Relaxed surfaces of InRuO4 (P2/c)

Miller indices refer to the conventional cell with roughly a = 4.7 Å, b = 5.7 Å, c = 5.0 Å, beta = 91.0°. A slab's termination, or an adsorbate's site, needn't be the most stable one. Unless it was free, the lattice is the bulk crystal's, which may come from another functional.

A (10-1) slab (6 In, 24 O and 6 Ru atoms), relaxed in r2SCAN:
36
Lattice="5.7399 0 0 0 6.825 0 0 0 27.0725" pbc="T T F"
O 1.972 4.063 8.484
O 5.34 1.606 9.033
O 5.263 4.315 9.093
O 2.242 1.283 9.228
Ru 0.871 2.825 9.247
In 1.828 6.057 9.191
O 3.591 6.019 10.371
In 3.848 1.274 10.692
O 0.522 6.119 10.806
Ru 4.849 4.698 10.862
O 0.639 3.338 11.034
O 3.58 3.317 11.174
O 2.168 1.065 12.212
O 5.126 1.163 12.525
In 1.982 3.118 12.691
Ru 0.851 6.609 12.674
O 5.118 5.26 12.762
O 2.121 5.249 12.985
O 3.626 3.062 14.087
O 0.628 3.052 14.309
Ru 4.896 1.702 14.398
In 3.765 5.193 14.38
O 0.621 0.323 14.547
O 3.579 0.421 14.859
O 2.167 4.994 15.897
O 5.108 4.973 16.038
Ru 0.898 3.614 16.209
O 5.225 2.193 16.266
In 1.899 0.212 16.38
O 2.156 2.292 16.699
O 3.504 0.203 17.844
Ru 4.877 5.486 17.824
In 3.919 2.253 17.881
O 0.487 3.997 17.977
O 0.408 6.706 18.039
O 3.778 4.247 18.588
